Relaxed structures from a DFT study of CFCOH adsorbed on Ru(0001)

They can include metastable forms and reference structures, such as a clean host or a free molecule. Learned potentials proposed many of the starting structures, and made any amorphous part.

A slab (C2FHORu64), relaxed in rev-vdW-DF2 with the first 32 atoms held:
69
Lattice="10.8425 0 0 -5.4212 9.3898 0 0 0 22.5" pbc="T T F"
Ru 0 1.565 6
Ru 2.711 1.565 6
Ru 5.421 1.565 6
Ru 8.132 1.565 6
Ru -1.355 3.912 6
Ru 1.355 3.912 6
Ru 4.066 3.912 6
Ru 6.777 3.912 6
Ru -2.711 6.26 6
Ru 0 6.26 6
Ru 2.711 6.26 6
Ru 5.421 6.26 6
Ru -4.066 8.607 6
Ru -1.355 8.607 6
Ru 1.355 8.607 6
Ru 4.066 8.607 6
Ru 1.355 0.783 8.138
Ru 4.066 0.783 8.138
Ru 6.777 0.783 8.138
Ru 9.487 0.783 8.138
Ru 0 3.13 8.138
Ru 2.711 3.13 8.138
Ru 5.421 3.13 8.138
Ru 8.132 3.13 8.138
Ru -1.355 5.477 8.138
Ru 1.355 5.477 8.138
Ru 4.066 5.477 8.138
Ru 6.777 5.477 8.138
Ru -2.711 7.825 8.138
Ru 0 7.825 8.138
Ru 2.711 7.825 8.138
Ru 5.421 7.825 8.138
Ru -1.349 3.916 10.247
Ru 4.071 8.602 10.25
Ru 0.005 1.563 10.274
Ru 2.718 1.565 10.266
Ru 5.428 1.564 10.267
Ru 8.141 1.563 10.273
Ru 1.374 3.919 10.265
Ru 4.074 3.908 10.269
Ru 6.772 3.918 10.263
Ru -2.694 6.248 10.276
Ru -0.002 6.25 10.275
Ru 2.723 6.267 10.271
Ru 5.425 6.264 10.272
Ru -4.063 8.604 10.273
Ru -1.348 8.601 10.266
Ru 1.366 8.603 10.271
Ru 1.383 0.771 12.331
Ru 4.067 0.775 12.323
Ru 6.753 0.765 12.331
Ru 2.717 3.131 12.331
Ru 5.422 3.129 12.331
Ru 1.397 5.506 12.326
Ru 4.068 5.472 12.329
Ru 6.748 5.503 12.329
Ru -2.695 7.806 12.329
Ru -0.01 7.807 12.332
Ru 2.717 7.843 12.329
Ru 5.424 7.844 12.327
Ru 9.495 0.867 12.398
Ru 0.1 3.115 12.391
Ru 8.037 3.109 12.395
Ru -1.356 5.472 12.399
C -1.345 3.8 13.796
C 9.485 2.328 13.929
F -1.341 4.408 15.065
O 9.485 1.818 15.181
H -1.348 2.562 15.826

A slab (C2FHORu64), relaxed in rev-vdW-DF2 with the first 32 atoms held:
69
Lattice="10.8425 0 0 -5.4212 9.3898 0 0 0 22.5" pbc="T T F"
Ru 0 1.565 6
Ru 2.711 1.565 6
Ru 5.421 1.565 6
Ru 8.132 1.565 6
Ru -1.355 3.912 6
Ru 1.355 3.912 6
Ru 4.066 3.912 6
Ru 6.777 3.912 6
Ru -2.711 6.26 6
Ru 0 6.26 6
Ru 2.711 6.26 6
Ru 5.421 6.26 6
Ru -4.066 8.607 6
Ru -1.355 8.607 6
Ru 1.355 8.607 6
Ru 4.066 8.607 6
Ru 1.355 0.783 8.138
Ru 4.066 0.783 8.138
Ru 6.777 0.783 8.138
Ru 9.487 0.783 8.138
Ru 0 3.13 8.138
Ru 2.711 3.13 8.138
Ru 5.421 3.13 8.138
Ru 8.132 3.13 8.138
Ru -1.355 5.477 8.138
Ru 1.355 5.477 8.138
Ru 4.066 5.477 8.138
Ru 6.777 5.477 8.138
Ru -2.711 7.825 8.138
Ru 0 7.825 8.138
Ru 2.711 7.825 8.138
Ru 5.421 7.825 8.138
Ru 0.003 1.561 10.249
Ru 4.068 8.604 10.245
Ru 2.716 1.56 10.268
Ru 5.436 1.562 10.271
Ru 8.131 1.563 10.274
Ru -1.348 3.906 10.274
Ru 1.362 3.906 10.264
Ru 4.076 3.906 10.27
Ru 6.786 3.898 10.274
Ru -2.699 6.259 10.278
Ru 0.005 6.256 10.27
Ru 2.72 6.256 10.268
Ru 5.424 6.262 10.278
Ru -4.058 8.605 10.265
Ru -1.345 8.601 10.257
Ru 1.366 8.599 10.276
Ru 4.107 0.796 12.323
Ru 6.784 0.765 12.334
Ru 9.478 0.791 12.324
Ru 0.013 3.118 12.331
Ru 2.714 3.133 12.331
Ru 5.42 3.118 12.332
Ru 8.149 3.116 12.334
Ru 6.784 5.435 12.326
Ru -1.338 5.468 12.335
Ru 1.36 5.471 12.331
Ru 4.059 5.461 12.333
Ru -0.006 7.818 12.331
Ru 2.731 7.821 12.331
Ru 1.375 0.815 12.397
Ru -2.704 7.788 12.397
Ru 5.41 7.77 12.392
C -4.141 7.87 13.995
C -3.728 9.216 14.134
F 6.689 7.052 15.094
H 2.375 1.222 15.219
O 2.109 0.287 15.324

A slab (C2FHORu64), relaxed in rev-vdW-DF2 with the first 32 atoms held:
69
Lattice="10.8425 0 0 -5.4212 9.3898 0 0 0 22.5" pbc="T T F"
Ru 0 1.565 6
Ru 2.711 1.565 6
Ru 5.421 1.565 6
Ru 8.132 1.565 6
Ru -1.355 3.912 6
Ru 1.355 3.912 6
Ru 4.066 3.912 6
Ru 6.777 3.912 6
Ru -2.711 6.26 6
Ru 0 6.26 6
Ru 2.711 6.26 6
Ru 5.421 6.26 6
Ru -4.066 8.607 6
Ru -1.355 8.607 6
Ru 1.355 8.607 6
Ru 4.066 8.607 6
Ru 1.355 0.783 8.138
Ru 4.066 0.783 8.138
Ru 6.777 0.783 8.138
Ru 9.487 0.783 8.138
Ru 0 3.13 8.138
Ru 2.711 3.13 8.138
Ru 5.421 3.13 8.138
Ru 8.132 3.13 8.138
Ru -1.355 5.477 8.138
Ru 1.355 5.477 8.138
Ru 4.066 5.477 8.138
Ru 6.777 5.477 8.138
Ru -2.711 7.825 8.138
Ru 0 7.825 8.138
Ru 2.711 7.825 8.138
Ru 5.421 7.825 8.138
Ru -1.35 8.599 10.25
Ru 0.009 1.561 10.264
Ru 2.716 1.561 10.264
Ru 5.426 1.558 10.28
Ru 8.14 1.564 10.27
Ru -1.354 3.916 10.273
Ru 1.363 3.915 10.252
Ru 4.065 3.912 10.279
Ru 6.793 3.914 10.275
Ru -2.7 6.25 10.272
Ru 0.012 6.257 10.276
Ru 2.718 6.255 10.27
Ru 5.429 6.257 10.273
Ru -4.057 8.6 10.253
Ru 1.36 8.606 10.269
Ru 4.075 8.605 10.264
Ru 6.797 0.777 12.333
Ru 9.491 0.779 12.331
Ru -0.023 3.147 12.323
Ru 8.15 3.126 12.333
Ru 5.458 3.155 12.326
Ru -1.34 5.488 12.334
Ru 1.366 5.468 12.334
Ru 4.072 5.493 12.335
Ru 6.786 5.491 12.333
Ru -2.71 7.8 12.325
Ru -0.003 7.842 12.328
Ru 2.716 7.828 12.332
Ru 5.424 7.835 12.33
Ru 1.326 0.774 12.397
Ru 4.125 0.797 12.393
Ru 2.746 3.148 12.395
C 3.384 1.884 13.991
C 2.039 1.476 14.152
F 4.103 2.288 15.089
H 0.529 1.231 15.267
O 1.457 1.53 15.356

A slab (C2FHORu64), relaxed in rev-vdW-DF2 with the first 32 atoms held:
69
Lattice="10.8425 0 0 -5.4212 9.3898 0 0 0 22.5" pbc="T T F"
Ru 0 1.565 6
Ru 2.711 1.565 6
Ru 5.421 1.565 6
Ru 8.132 1.565 6
Ru -1.355 3.912 6
Ru 1.355 3.912 6
Ru 4.066 3.912 6
Ru 6.777 3.912 6
Ru -2.711 6.26 6
Ru 0 6.26 6
Ru 2.711 6.26 6
Ru 5.421 6.26 6
Ru -4.066 8.607 6
Ru -1.355 8.607 6
Ru 1.355 8.607 6
Ru 4.066 8.607 6
Ru 1.355 0.783 8.138
Ru 4.066 0.783 8.138
Ru 6.777 0.783 8.138
Ru 9.487 0.783 8.138
Ru 0 3.13 8.138
Ru 2.711 3.13 8.138
Ru 5.421 3.13 8.138
Ru 8.132 3.13 8.138
Ru -1.355 5.477 8.138
Ru 1.355 5.477 8.138
Ru 4.066 5.477 8.138
Ru 6.777 5.477 8.138
Ru -2.711 7.825 8.138
Ru 0 7.825 8.138
Ru 2.711 7.825 8.138
Ru 5.421 7.825 8.138
Ru 4.072 3.912 10.249
Ru 5.425 6.259 10.245
Ru 0.006 1.562 10.27
Ru 2.72 1.562 10.264
Ru 5.428 1.563 10.267
Ru 8.142 1.559 10.257
Ru -1.349 3.903 10.278
Ru 1.365 3.909 10.274
Ru 6.782 3.907 10.265
Ru -2.711 6.256 10.278
Ru 0.017 6.258 10.274
Ru 2.712 6.262 10.274
Ru -4.058 8.601 10.268
Ru -1.345 8.602 10.27
Ru 1.366 8.596 10.271
Ru 4.079 8.603 10.276
Ru 6.786 0.741 12.323
Ru 1.363 0.782 12.331
Ru 4.065 0.778 12.331
Ru 9.49 0.791 12.331
Ru 0.018 3.12 12.335
Ru 2.727 3.124 12.331
Ru -1.314 5.492 12.326
Ru 1.376 5.47 12.334
Ru 4.054 5.481 12.324
Ru -2.7 7.84 12.333
Ru 0.01 7.832 12.332
Ru 2.729 7.827 12.334
Ru 5.435 7.809 12.331
Ru 5.403 3.098 12.398
Ru 8.168 3.142 12.397
Ru 6.819 5.515 12.392
C 7.38 4.347 13.994
C 6.416 3.321 14.135
F 8.083 4.766 15.094
H 5.54 2.041 15.223
O 6.222 2.735 15.326

A slab (C2FHORu64), relaxed in rev-vdW-DF2 with the first 32 atoms held:
69
Lattice="10.8425 0 0 -5.4212 9.3898 0 0 0 22.5" pbc="T T F"
Ru 0 1.565 6
Ru 2.711 1.565 6
Ru 5.421 1.565 6
Ru 8.132 1.565 6
Ru -1.355 3.912 6
Ru 1.355 3.912 6
Ru 4.066 3.912 6
Ru 6.777 3.912 6
Ru -2.711 6.26 6
Ru 0 6.26 6
Ru 2.711 6.26 6
Ru 5.421 6.26 6
Ru -4.066 8.607 6
Ru -1.355 8.607 6
Ru 1.355 8.607 6
Ru 4.066 8.607 6
Ru 1.355 0.783 8.138
Ru 4.066 0.783 8.138
Ru 6.777 0.783 8.138
Ru 9.487 0.783 8.138
Ru 0 3.13 8.138
Ru 2.711 3.13 8.138
Ru 5.421 3.13 8.138
Ru 8.132 3.13 8.138
Ru -1.355 5.477 8.138
Ru 1.355 5.477 8.138
Ru 4.066 5.477 8.138
Ru 6.777 5.477 8.138
Ru -2.711 7.825 8.138
Ru 0 7.825 8.138
Ru 2.711 7.825 8.138
Ru 5.421 7.825 8.138
Ru 0.011 1.559 10.246
Ru 2.707 1.559 10.277
Ru 5.432 1.564 10.272
Ru 8.139 1.56 10.272
Ru -1.347 3.909 10.272
Ru 1.374 3.917 10.264
Ru 4.082 3.907 10.272
Ru 6.779 3.911 10.25
Ru 5.434 6.249 10.272
Ru -2.704 6.252 10.272
Ru 0.009 6.254 10.266
Ru 2.715 6.257 10.268
Ru -4.062 8.613 10.277
Ru -1.351 8.605 10.266
Ru 1.364 8.603 10.266
Ru 4.071 8.589 10.264
Ru 4.047 0.781 12.329
Ru 6.759 0.763 12.333
Ru 2.755 3.147 12.328
Ru 5.438 3.12 12.328
Ru -1.347 5.503 12.333
Ru 1.36 5.48 12.331
Ru 4.069 5.476 12.328
Ru 6.794 5.469 12.328
Ru -2.719 7.842 12.329
Ru -0.003 7.827 12.32
Ru 2.711 7.819 12.331
Ru 5.428 7.778 12.328
Ru 9.427 0.707 12.391
Ru 1.354 0.783 12.393
Ru 8.208 3.086 12.392
Ru 0.036 3.22 12.391
C -0.1 1.623 13.795
C 9.469 2.358 13.929
F 0.431 1.318 15.063
O 9.029 2.614 15.182
H -1.169 2.241 15.826
